Relaxed structures from a DFT study of interstitial H near the interface of Hf0.5Zr0.5O2/SiO2 on Si(001)

They can include metastable forms and reference structures, such as a clean host or a free molecule. Learned potentials proposed many of the starting structures, and made any amorphous part.

A periodic cell (H5Hf17O130Si122Zr16, charge -1), relaxed in r2SCAN:
290
Lattice="10.8885 0 0 0 10.8885 0 1.0861 -0.355 38.0228" pbc="T T T"
O 2.865 2.719 0.154
O 8.327 8.104 0.209
Si 4.039 3.85 0.288
Si 9.469 9.262 0.26
Si 1.597 1.726 0.411
Si 2.012 7.041 0.368
Si 4.116 9.38 0.427
Si 7.207 6.961 0.492
Si 7.515 1.789 0.561
Si 9.19 3.567 0.605
Si 0.249 8.136 1.539
Si 2.831 0.042 1.615
Si 8.487 0.009 1.712
Si 5.681 2.769 1.653
Si 3.03 5.453 1.721
Si 5.642 8.18 1.75
Si 8.313 5.371 1.796
Si 0.107 2.749 1.856
Si 4.279 1.363 2.979
Si 9.793 6.779 2.997
Si 1.537 9.514 3.001
Si 1.568 4.141 3.074
Si 4.348 6.787 3.133
Si 7.044 9.558 3.051
Si 9.789 1.277 3.196
Si 6.935 4.087 3.162
Si 5.634 0.007 4.389
Si 2.935 2.719 4.382
Si 8.354 2.686 4.447
Si 0.218 5.47 4.445
Si 8.412 8.146 4.374
Si 2.917 8.17 4.393
Si 5.65 5.446 4.54
Si 0.261 10.816 4.497
Si 1.613 1.348 5.795
Si 6.988 1.34 5.791
Si 4.258 4.057 5.812
Si 9.74 4.068 5.784
Si 1.574 6.821 5.791
Si 7.065 6.813 5.812
Si 4.292 9.52 5.773
Si 9.742 9.474 5.805
Si 8.366 -0.031 7.125
Si 0.219 2.7 7.143
Si 2.915 5.445 7.146
Si 5.667 8.164 7.149
Si 2.956 -0.009 7.172
Si 5.641 2.702 7.152
Si 8.397 5.423 7.175
Si 0.21 8.131 7.176
Si 4.32 1.348 8.542
Si 9.724 1.328 8.49
Si 1.569 4.084 8.505
Si 7.005 4.052 8.513
Si 4.3 6.779 8.507
Si 1.577 9.496 8.514
Si 7.034 9.517 8.519
Si 9.75 6.776 8.553
Si 11.062 -0.058 9.847
Si 5.696 -0.013 9.89
Si 8.352 2.671 9.867
Si 2.958 2.752 9.857
Si 5.652 5.414 9.88
Si 11.104 5.408 9.902
Si 2.956 8.145 9.878
Si 8.371 8.144 9.897
Si 1.568 1.34 11.095
Si 9.692 4.044 11.213
Si 1.592 6.781 11.243
Si 6.992 6.783 11.246
Si 4.359 9.494 11.228
Si 7.032 1.319 11.306
Si 4.32 4.073 11.296
Si 9.714 9.496 11.291
Si 2.97 0.045 12.432
Si 11.062 2.608 12.456
Si 8.347 5.424 12.588
Si 2.969 5.478 12.641
Si 11.117 8.129 12.61
Si 8.334 -0.083 12.719
Si 5.68 2.69 12.675
Si 5.68 8.135 12.671
Si 1.534 3.989 13.732
Si 1.677 9.562 13.782
Si 4.288 1.271 13.958
Si 9.784 1.279 13.955
Si 7.021 4.085 14.035
Si 9.737 6.764 13.961
Si 4.254 6.875 14.106
Si 7.011 9.438 14.186
Si 2.628 2.469 15.098
Si 10.941 5.122 15.099
Si 0.553 0.132 15.199
Si 8.71 2.917 15.212
Si 3.296 8.758 15.274
Si 5.117 10.374 15.278
Si 5.855 5.697 15.355
Si 8.243 7.793 15.494
O 1.57 1.338 15.627
O 9.853 4.011 15.692
O 7.055 6.717 15.782
H 0.874 5.75 16.156
O 3.057 3.28 16.433
O 8.093 2.138 16.496
O 11.185 10.198 16.593
H 5.396 -0.075 16.673
O 2.525 8.688 16.745
O 5.153 5.28 16.754
O 8.925 8.036 16.967
Si 1.27 9.327 17.589
O 10.006 5.794 17.871
Si 7.785 2.532 18.05
Si 2.568 3.322 17.983
O 6.411 3.401 18.025
O 1.021 3.87 18.05
Si 5.309 4.564 18.194
Si 9.818 7.38 18.175
O 11.259 8.121 18.178
O 9.146 3.362 18.486
O 2.663 1.834 18.581
Si 10.43 4.382 18.585
O 3.788 4.177 18.67
O 7.341 1.213 18.842
O 1.849 10.242 18.785
O 5.968 5.545 19.298
Si 2.013 0.758 19.593
O 9.116 7.526 19.638
O 6.364 9.918 19.742
H 8.722 10.045 19.659
O 11.442 1.361 19.971
Si 7.75 0.181 20.079
O 10.661 4.725 20.136
O 8.927 1.311 20.617
O 2.872 0.608 20.94
Si 6.33 5.377 20.866
Si 10.386 1.372 21.177
Si 9.303 8.044 21.172
O 7.827 4.917 21.319
Hf 6.012 9.142 21.406
O 10.428 9.115 21.373
O 5.304 4.245 21.485
O 6.168 6.839 21.529
O 7.189 0.121 21.733
O 3.294 5.864 21.718
Zr 9.832 4.667 21.875
O 7.904 8.503 21.918
O 4.141 8.412 22.049
O 10.396 2.717 22.155
O 2.886 3.216 22.228
O 9.573 6.773 22.223
O 1.558 7.791 22.162
Si 3.909 4.457 22.255
O 10.823 0.386 22.401
Si 3.027 7.294 22.42
O 4.979 10.624 22.688
Hf 3.218 1.075 22.831
Zr 11.503 9.319 23.096
O 11.41 5.011 23.185
Zr 7.588 6.702 23.225
O 2.441 10.074 23.405
Hf 6.582 0.85 23.556
O 4.986 2.114 23.653
O 1.613 1.855 23.816
O 8.368 2.041 23.889
O 3.845 4.69 23.911
O 8.898 4.914 23.95
O 6.478 5.104 23.864
Hf 10.445 1.625 24.051
O 3.309 7.272 24.108
O 5.881 7.692 24.096
Hf 1.86 3.881 24.205
Zr 4.378 9.266 24.155
O 11.46 7.917 24.702
O 10.612 -0.221 24.803
Zr 10.433 6.123 24.757
O 8.664 7.489 24.809
O 6.309 10.185 24.817
Zr 7.523 3.671 24.998
Hf 5.06 6.033 25.022
O 3.752 0.415 25.126
O 10.998 3.202 25.302
O 6.632 1.691 25.599
O 1.38 5.549 25.553
Zr 4.574 2.298 25.773
O 2.721 3.09 25.961
O 5.62 4.096 25.967
Hf 2.136 7.383 26.043
O 3.695 8.842 26.091
O 6.677 6.356 26.401
O 3.775 6.115 26.564
O 8.611 9.794 26.574
O 9.769 6.077 26.659
Zr 6.82 -0.179 26.768
Hf 8.285 7.631 26.803
Hf 10.519 10.482 26.823
O 1.446 0.856 26.91
O 8.002 3.789 26.93
O 1.258 9.184 26.933
O 9.921 1.531 27.041
Zr 3.021 10.549 26.957
Hf 0.936 2.802 27.184
O 4.739 0.927 27.41
O 6.476 8.869 27.606
Zr 6.495 4.958 27.919
O 1.891 6.941 28.113
O 9.946 7.99 28.111
O 7.305 1.145 28.245
O 10.385 3.974 28.254
Hf 8.877 2.55 28.414
O 2.234 3.829 28.39
O 4.901 3.676 28.468
Zr 3.349 5.543 28.534
O 8.016 6.205 28.614
Hf 9.945 5.921 28.797
O 5.206 6.444 28.927
O 2.768 9.765 28.947
O 10.598 10.405 28.931
Zr 11.698 8.569 29.044
Zr 5.611 1.903 29.248
O 0.911 1.924 29.426
Hf 5.769 8.374 29.438
O 7.291 3.49 29.451
O 5.409 10.514 29.74
O 3.726 1.54 29.956
O 11.056 6.977 30.202
O 9.25 1.924 30.329
Hf 2.361 3.007 30.263
O 7.375 8.241 30.441
O 2.919 5.136 30.45
Hf 3.603 10.401 30.588
Zr 10.88 0.546 30.651
O 9.535 4.708 30.815
O 4.409 8.505 30.966
O 0.901 9.408 30.975
O 5.835 2.554 31.322
Zr 7.916 3.285 31.455
O 1.976 0.899 31.686
O 1.045 3.724 31.713
Si 10.571 4.541 32.029
Si 7.703 8.458 32.004
O 3.489 3.398 32.159
O 7.08 4.994 32.151
Hf 11.154 7.902 32.203
O 2.387 7.257 32.337
O 9.164 7.906 32.288
O 9.879 0.16 32.381
O 7.456 10.01 32.369
Zr 2.507 5.217 32.531
Si 4.83 2.638 32.599
O 7.794 1.758 32.724
O 11.215 5.852 32.709
O 6.506 7.65 32.847
O 3.224 9.877 32.785
Si 8.397 0.294 33
O 4.279 1.157 33.005
O 4.737 5.993 33.036
Hf 4.059 7.993 33.015
Si 2.764 0.515 33.072
O 9.778 3.623 33.152
Si 6.383 5.996 33.172
O 5.435 3.362 33.937
O 11.199 8.744 34.014
O 1.935 0.81 34.396
O 2.438 5.238 34.506
O 8.24 0.094 34.624
O 7.192 5.878 34.59
Si 9.99 3.466 34.802
O 3.421 7.66 34.896
O 11.513 2.911 35.165
O 8.801 2.533 35.345
O 9.265 7.49 35.34
O 3.487 2.576 35.432
O 9.641 4.935 35.373
Si 10.763 8.163 35.44
Si 1.96 1.982 35.523
Si 5.113 2.835 35.457
Si 2.454 6.497 35.517
Si 7.811 1.273 35.636
O 6.201 1.611 35.615
Si 8.491 6.084 35.552
O 11.835 7.016 35.832
O 5.439 3.831 36.714
O 10.805 9.244 36.692
O 1.869 1.283 36.989
O 2.885 5.91 36.98
O 8.159 0.798 37.137
O 7.868 6.008 37.057
H 5.858 9.598 37.243
H 10.768 3.639 37.304
O 4.121 7.891 37.976

A periodic cell (H5Hf17O130Si122Zr16, charge -1), relaxed in r2SCAN:
290
Lattice="10.8885 0 0 0 10.8885 0 1.0861 -0.355 38.0228" pbc="T T T"
O 2.851 2.743 0.133
O 8.313 8.125 0.186
Si 4.03 3.867 0.286
Si 9.459 9.279 0.257
Si 1.593 1.741 0.415
Si 2.004 7.056 0.379
Si 4.103 9.396 0.407
Si 7.202 6.979 0.494
Si 7.509 1.808 0.569
Si 9.181 3.587 0.596
Si 0.239 8.157 1.535
Si 2.829 0.061 1.603
Si 5.671 2.792 1.647
Si 8.483 0.029 1.71
Si 3.027 5.473 1.722
Si 5.631 8.205 1.734
Si 0.1 2.775 1.846
Si 8.311 5.394 1.79
Si 4.268 1.388 2.969
Si 9.783 6.805 2.992
Si 1.529 9.542 2.986
Si 7.03 9.583 3.04
Si 1.555 4.167 3.067
Si 4.341 6.817 3.124
Si 9.781 1.306 3.187
Si 6.925 4.115 3.151
Si 5.624 0.037 4.377
Si 2.922 2.746 4.37
Si 8.344 2.717 4.433
Si 0.209 5.5 4.436
Si 2.906 8.202 4.378
Si 8.399 8.176 4.362
Si 0.256 -0.042 4.479
Si 5.643 5.477 4.526
Si 1.598 1.379 5.78
Si 6.974 1.375 5.774
Si 4.245 4.092 5.79
Si 9.724 4.103 5.77
Si 7.051 6.847 5.798
Si 1.561 6.859 5.775
Si 9.734 9.511 5.781
Si 4.277 9.555 5.757
Si 8.361 0.008 7.097
Si 0.204 2.735 7.122
Si 5.627 2.742 7.13
Si 2.905 5.484 7.122
Si 5.653 8.2 7.129
Si 2.939 0.027 7.155
Si 8.381 5.46 7.16
Si 11.083 8.171 7.156
Si 4.3 1.394 8.514
Si 9.703 1.374 8.47
Si 1.551 4.128 8.472
Si 6.983 4.096 8.497
Si 4.286 6.818 8.486
Si 9.728 6.824 8.532
Si 1.56 9.533 8.497
Si 7.029 9.556 8.483
Si 5.692 0.033 9.834
Si 11.041 -0.012 9.819
Si 8.328 2.719 9.85
Si 2.944 2.81 9.826
Si 5.635 5.461 9.869
Si 11.085 5.451 9.863
Si 2.939 8.176 9.856
Si 8.344 8.186 9.879
Si 1.551 1.399 11.046
Si 9.666 4.111 11.18
Si 1.568 6.805 11.215
Si 6.967 6.829 11.247
Si 4.373 9.534 11.161
Si 6.992 1.369 11.274
Si 4.295 4.13 11.284
Si 9.688 9.546 11.258
Si 2.994 0.099 12.322
Si 11.04 2.678 12.4
Si 2.943 5.525 12.645
Si 8.334 5.478 12.594
Si 11.099 8.174 12.553
Si 8.291 -0.027 12.674
Si 5.649 2.744 12.66
Si 5.642 8.191 12.661
Si 1.693 9.625 13.622
Si 1.507 4.013 13.727
Si 4.243 1.31 13.908
Si 9.744 1.359 13.866
Si 6.983 4.136 14.039
Si 9.733 6.842 13.951
Si 4.175 6.983 14.113
Si 6.987 9.499 14.165
Si 0.472 0.096 15.003
Si 2.539 2.421 15.078
Si 10.93 5.188 15.073
Si 8.713 2.976 15.191
Si 5.076 10.431 15.232
Si 5.802 5.792 15.309
Si 3.18 8.903 15.294
Si 8.23 7.862 15.487
O 1.482 1.276 15.592
O 9.82 4.104 15.677
O 7.027 6.782 15.727
O 11.008 9.874 16.11
H 0.849 5.794 16.154
O 3.015 3.224 16.41
O 8.21 2.192 16.538
H 5.368 0.028 16.612
O 5.096 5.415 16.733
O 2.407 8.988 16.723
O 8.83 8.056 17.002
Si 1.087 9.697 17.613
O 6.515 3.588 17.875
H 11.259 0.078 17.966
Si 7.895 2.754 18.023
Si 2.602 3.298 17.973
O 10.124 5.966 18.014
O 1.094 3.94 18.105
Si 5.315 4.641 18.125
Si 9.809 7.559 18.211
O 11.163 8.396 18.257
O 9.249 3.529 18.513
O 2.72 1.825 18.593
O 3.845 4.148 18.623
Si 10.548 4.529 18.646
O 2.193 10.099 18.922
O 7.475 1.579 19.03
O 5.918 5.565 19.319
Si 2.201 0.664 19.596
O 8.997 7.719 19.657
O 6.724 10.122 20.01
O 0.741 1.269 20.06
O 10.769 4.765 20.23
Si 7.598 0.59 20.287
O 9.199 0.308 20.426
Si 6.386 5.218 20.829
O 3.116 0.643 20.949
Si 10.459 1.04 21.097
O 7.846 4.592 21.11
Si 9.226 8.007 21.233
Hf 6.028 8.838 21.31
O 5.317 4.167 21.496
O 6.367 6.694 21.527
O 10.404 8.969 21.583
O 7.159 1.222 21.704
O 3.309 5.779 21.725
Zr 9.758 4.483 21.831
O 10.073 2.425 21.939
O 4.184 8.266 21.985
O 9.374 6.62 22.127
O 7.879 8.593 22.059
O 2.874 3.175 22.245
O 1.578 7.686 22.208
Si 3.929 4.383 22.26
O 11.012 0.275 22.423
Si 3.051 7.199 22.432
O 5.468 10.284 22.617
Hf 3.191 1.072 22.838
O 11.33 4.818 23.19
Zr 0.708 9.234 23.155
O 2.601 9.99 23.333
Zr 7.61 6.652 23.361
Hf 6.625 0.869 23.58
O 4.947 1.968 23.629
O 1.605 1.832 23.784
O 3.874 4.609 23.922
O 6.486 5.028 23.876
Hf 10.455 1.558 23.997
O 8.884 4.882 23.983
O 8.437 1.994 24.06
O 3.363 7.205 24.11
O 5.906 7.62 24.124
Hf 1.872 3.838 24.221
Zr 4.468 9.206 24.156
O 11.496 7.843 24.737
Zr 10.456 6.032 24.787
O 8.743 7.468 24.848
O 10.643 10.645 24.825
O 6.276 10.165 24.94
Hf 5.063 5.945 25.047
O 3.744 0.351 25.127
Zr 7.546 3.634 25.08
O 11.011 3.099 25.319
O 1.418 5.486 25.525
O 6.611 1.687 25.609
Zr 4.571 2.226 25.798
O 2.725 3.024 25.967
O 5.618 4.044 26.001
Hf 2.172 7.329 26.071
O 3.731 8.774 26.089
O 6.729 6.284 26.392
O 3.792 6.053 26.585
O 8.644 9.751 26.606
O 9.803 6 26.675
Zr 6.844 -0.241 26.82
Hf 8.323 7.588 26.847
O 1.478 0.793 26.938
O 1.288 9.128 26.944
Hf 10.548 10.444 26.853
O 8.021 3.754 26.993
Zr 3.048 10.48 26.966
O 9.951 1.476 27.128
Hf 0.942 2.732 27.205
O 4.739 0.885 27.423
O 6.526 8.8 27.637
Zr 6.514 4.927 27.962
O 1.9 6.872 28.117
O 9.979 7.928 28.12
O 7.309 1.134 28.268
O 10.413 3.927 28.282
O 2.255 3.76 28.404
Hf 8.9 2.512 28.473
O 4.914 3.649 28.506
Zr 3.366 5.472 28.565
O 8.043 6.176 28.63
Hf 9.974 5.866 28.83
O 5.223 6.401 28.941
O 2.794 9.699 28.96
O 10.621 10.337 28.956
Zr 0.841 8.517 29.066
Zr 5.624 1.876 29.28
O 0.915 1.868 29.45
O 7.305 3.465 29.491
Hf 5.783 8.331 29.468
O 5.424 10.467 29.741
O 3.738 1.495 29.973
O 11.084 6.932 30.218
Hf 2.361 2.953 30.288
O 9.263 1.881 30.373
O 2.915 5.091 30.465
O 7.39 8.198 30.464
Hf 3.617 10.356 30.604
Zr 10.894 0.49 30.682
O 9.55 4.679 30.816
O 4.423 8.466 30.985
O 0.927 9.362 30.993
O 5.843 2.516 31.34
Zr 7.925 3.251 31.498
O 1.984 0.861 31.697
O 1.048 3.682 31.734
Si 10.579 4.508 32.039
Si 7.716 8.414 32.029
O 3.494 3.357 32.17
O 7.082 4.965 32.158
Hf 11.17 7.863 32.23
O 2.399 7.216 32.35
O 9.178 7.859 32.299
O 9.885 0.114 32.405
O 7.468 9.965 32.391
Si 4.836 2.6 32.616
Zr 2.515 5.176 32.562
O 7.795 1.712 32.74
O 11.225 5.814 32.723
O 3.231 9.84 32.792
O 6.51 7.612 32.864
Si 8.403 0.251 33.027
O 4.287 1.116 33.012
Hf 4.066 7.957 33.042
Si 2.772 0.478 33.088
O 4.739 5.955 33.051
O 9.761 3.599 33.15
Si 6.386 5.958 33.19
O 5.443 3.336 33.941
O 11.207 8.726 34.019
O 1.937 0.78 34.403
O 2.437 5.217 34.526
O 8.237 0.064 34.648
O 7.197 5.842 34.599
Si 9.984 3.444 34.809
O 3.418 7.635 34.907
O 11.51 2.887 35.145
O 8.79 2.513 35.337
O 9.265 7.473 35.327
O 3.483 2.559 35.415
O 9.643 4.917 35.368
Si 10.759 8.153 35.45
Si 1.958 1.963 35.524
Si 5.11 2.82 35.467
Si 2.447 6.478 35.54
O 6.193 1.591 35.62
Si 8.495 6.067 35.562
Si 7.803 1.254 35.651
O 11.827 7 35.833
O 5.436 3.833 36.703
O 10.804 9.246 36.682
O 1.864 1.279 36.99
O 2.876 5.902 36.998
O 8.154 0.795 37.149
O 7.872 6.003 37.059
H 5.835 9.606 37.214
H 10.751 3.649 37.287
O 4.104 7.905 37.958

A periodic cell (H5Hf17O130Si122Zr16, charge -1), relaxed in r2SCAN:
290
Lattice="10.8885 0 0 0 10.8885 0 1.0861 -0.355 38.0228" pbc="T T T"
O 2.882 2.731 0.138
O 8.349 8.113 0.194
Si 4.057 3.863 0.284
Si 9.487 9.276 0.257
Si 1.619 1.736 0.418
Si 2.036 7.056 0.376
Si 4.14 9.39 0.411
Si 7.231 6.974 0.5
Si 7.539 1.805 0.567
Si 9.217 3.583 0.598
Si 0.276 8.159 1.535
Si 2.863 0.055 1.606
Si 5.707 2.793 1.648
Si 8.518 0.028 1.711
Si 3.061 5.471 1.72
Si 5.668 8.203 1.743
Si 8.347 5.389 1.794
Si 0.136 2.773 1.854
Si 4.311 1.383 2.968
Si 9.825 6.801 2.991
Si 1.569 9.535 2.993
Si 7.072 9.58 3.045
Si 1.599 4.164 3.071
Si 4.38 6.809 3.127
Si 9.821 1.3 3.192
Si 6.966 4.109 3.156
Si 5.67 0.036 4.381
Si 2.972 2.743 4.37
Si 8.389 2.712 4.44
Si 0.255 5.499 4.439
Si 2.952 8.195 4.385
Si 8.446 8.173 4.364
Si 5.688 5.474 4.531
Si 0.299 10.842 4.488
Si 1.655 1.374 5.781
Si 7.023 1.369 5.783
Si 4.296 4.085 5.798
Si 9.777 4.097 5.773
Si 7.104 6.842 5.8
Si 1.611 6.851 5.784
Si 4.328 9.549 5.76
Si 9.778 9.503 5.792
Si 8.408 0.003 7.112
Si 0.266 2.731 7.121
Si 5.683 2.738 7.141
Si 2.956 5.473 7.132
Si 5.708 8.197 7.132
Si 2.998 0.024 7.16
Si 8.439 5.458 7.162
Si 0.249 8.168 7.165
Si 4.361 1.387 8.527
Si 9.773 1.366 8.468
Si 1.611 4.111 8.488
Si 7.051 4.089 8.501
Si 4.345 6.811 8.485
Si 9.791 6.814 8.54
Si 1.617 9.536 8.502
Si 7.074 9.551 8.502
Si 11.107 -0.009 9.835
Si 8.418 2.718 9.845
Si 3.003 2.789 9.848
Si 3 8.177 9.848
Si 5.746 0.032 9.867
Si 11.148 5.438 9.877
Si 5.698 5.454 9.863
Si 8.413 8.185 9.882
Si 1.606 1.39 11.093
Si 9.742 4.094 11.211
Si 1.644 6.8 11.205
Si 7.038 6.821 11.232
Si 4.399 9.538 11.185
Si 7.104 1.365 11.268
Si 4.374 4.112 11.28
Si 9.758 9.542 11.27
Si 3.014 0.075 12.399
Si 11.124 2.683 12.469
Si 5.772 2.74 12.633
Si 3.019 5.517 12.623
Si 8.391 5.469 12.592
Si 11.157 8.143 12.551
Si 5.721 8.194 12.627
Si 8.39 -0.021 12.704
Si 1.702 9.563 13.714
Si 1.608 4.047 13.768
Si 4.379 1.317 13.868
Si 9.789 6.823 13.946
Si 9.831 1.354 13.953
Si 7.067 4.132 14.05
Si 4.307 6.938 14.058
Si 7.042 9.497 14.144
Si 0.613 0.16 15.112
Si 2.773 2.499 15.061
Si 11.004 5.206 15.108
Si 8.779 2.993 15.238
Si 3.309 8.791 15.233
Si 5.135 10.417 15.225
Si 5.898 5.785 15.334
O 1.778 1.248 15.36
Si 8.285 7.886 15.457
O 9.898 4.114 15.696
O 7.127 6.78 15.76
H 0.887 5.861 16.184
O 3.24 3.182 16.434
H 5.413 -0.017 16.617
O 8.213 2.25 16.574
O 11.256 10.312 16.554
O 5.134 5.463 16.717
O 2.514 8.695 16.697
O 8.926 8.228 16.937
H 1.342 2.249 17.437
Si 1.33 9.447 17.554
Si 2.42 3.192 17.933
O 6.45 3.606 17.892
O 9.987 6.046 17.966
Si 7.859 2.831 18.053
Si 5.189 4.635 18.114
O 1.131 4.315 18.205
Si 9.786 7.629 18.196
O 11.226 8.373 18.26
O 9.217 3.616 18.529
O 3.707 4.239 18.538
Si 10.514 4.654 18.652
O 2.052 10.357 18.676
O 7.478 1.623 19.046
O 2.962 2.015 19.017
O 5.831 5.571 19.307
Si 2.151 0.793 19.629
O 8.979 7.843 19.625
O 0.61 1.256 19.951
O 6.629 10.158 20.001
O 10.631 4.932 20.249
Si 7.529 0.613 20.287
O 9.12 0.28 20.459
Si 6.298 5.232 20.808
O 2.875 0.428 21.039
Si 10.394 1.042 21.073
O 7.757 4.61 21.126
Si 9.164 8.047 21.226
Hf 5.956 8.857 21.305
O 5.246 4.177 21.494
O 6.302 6.716 21.511
O 10.352 8.99 21.595
O 7.083 1.237 21.705
O 3.213 5.764 21.734
Zr 9.671 4.494 21.822
O 10.022 2.434 21.903
O 4.118 8.257 21.981
O 7.81 8.629 22.038
O 9.292 6.649 22.1
O 2.818 3.132 22.242
Si 3.85 4.363 22.24
O 1.517 7.699 22.212
O 10.993 0.301 22.396
Si 2.984 7.191 22.435
O 5.378 10.297 22.619
Hf 3.121 1.035 22.876
O 11.266 4.81 23.191
Zr 11.537 9.243 23.169
Zr 7.544 6.649 23.338
O 2.54 9.955 23.412
Hf 6.561 0.873 23.579
O 4.889 1.969 23.636
O 1.555 1.819 23.818
O 3.81 4.595 23.909
O 6.428 5.024 23.869
Hf 10.398 1.568 23.974
O 8.382 2.007 24.044
O 8.823 4.896 23.969
O 3.305 7.194 24.113
O 5.846 7.611 24.119
Hf 1.813 3.836 24.219
Zr 4.42 9.191 24.168
O 11.435 7.843 24.742
Zr 10.4 6.032 24.779
O 8.682 7.467 24.834
O 10.572 10.655 24.808
O 6.233 10.158 24.933
Hf 5.003 5.931 25.035
O 3.702 0.356 25.127
Zr 7.495 3.638 25.072
O 10.95 3.098 25.318
O 1.362 5.485 25.522
O 6.564 1.686 25.606
Zr 4.521 2.231 25.798
O 2.673 3.028 25.97
O 5.568 4.043 25.996
Hf 2.12 7.326 26.066
O 3.687 8.77 26.099
O 6.677 6.28 26.386
O 3.74 6.046 26.582
O 8.598 9.751 26.601
O 9.746 5.998 26.667
Zr 6.797 -0.242 26.813
Hf 8.272 7.586 26.832
Hf 10.501 10.447 26.843
O 1.432 0.793 26.929
O 1.241 9.13 26.937
O 7.971 3.752 26.987
Zr 3.002 10.479 26.966
O 9.909 1.475 27.132
Hf 0.896 2.732 27.2
O 4.694 0.883 27.422
O 6.485 8.797 27.632
Zr 6.468 4.929 27.956
O 1.853 6.872 28.114
O 9.933 7.923 28.112
O 7.267 1.133 28.263
O 10.368 3.928 28.278
O 2.208 3.765 28.405
Hf 8.853 2.514 28.468
O 4.872 3.644 28.503
Zr 3.32 5.476 28.561
O 7.995 6.175 28.628
Hf 9.926 5.869 28.824
O 5.179 6.401 28.938
O 10.578 10.337 28.949
O 2.748 9.7 28.957
Zr 11.682 8.517 29.058
Zr 5.586 1.875 29.276
O 0.885 1.865 29.45
O 7.265 3.466 29.491
Hf 5.755 8.326 29.465
O 5.386 10.459 29.734
O 3.705 1.489 29.976
O 11.039 6.933 30.214
Hf 2.332 2.952 30.286
O 9.227 1.879 30.367
O 2.887 5.088 30.467
O 7.361 8.2 30.467
Hf 3.581 10.349 30.599
Zr 10.86 0.489 30.675
O 9.52 4.673 30.821
O 4.392 8.46 30.981
O 0.893 9.361 30.987
O 5.816 2.509 31.34
Zr 7.894 3.248 31.495
O 1.953 0.856 31.702
O 1.023 3.678 31.733
Si 10.552 4.503 32.039
Si 7.69 8.418 32.031
O 3.47 3.354 32.174
O 7.063 4.964 32.168
Hf 11.145 7.859 32.225
O 2.376 7.21 32.349
O 9.153 7.866 32.305
O 9.86 0.115 32.403
O 7.441 9.968 32.395
Si 4.811 2.594 32.617
Zr 2.49 5.172 32.561
O 7.771 1.714 32.747
O 11.2 5.811 32.721
O 3.205 9.835 32.79
O 6.487 7.613 32.868
Si 8.38 0.253 33.029
O 4.262 1.112 33.015
Hf 4.045 7.953 33.036
Si 2.747 0.473 33.088
O 4.723 5.953 33.06
O 9.748 3.592 33.158
Si 6.369 5.96 33.198
O 5.43 3.326 33.94
O 11.199 8.716 34.018
O 1.926 0.776 34.413
O 2.42 5.216 34.528
O 7.188 5.847 34.607
O 8.227 0.062 34.651
Si 9.978 3.44 34.813
O 3.402 7.638 34.906
O 11.504 2.883 35.155
O 8.787 2.51 35.349
O 9.261 7.473 35.335
O 3.479 2.558 35.423
O 9.637 4.915 35.373
Si 1.954 1.96 35.532
Si 5.107 2.815 35.468
Si 2.44 6.477 35.541
Si 10.757 8.149 35.451
O 6.19 1.587 35.63
Si 8.49 6.066 35.565
Si 7.801 1.25 35.658
O 11.82 6.995 35.845
O 5.444 3.833 36.699
O 10.812 9.247 36.681
O 1.876 1.277 37.001
O 2.887 5.906 36.997
O 7.879 6.003 37.07
O 8.163 0.79 37.155
H 5.876 9.602 37.222
H 10.792 3.653 37.294
O 4.147 7.896 37.957
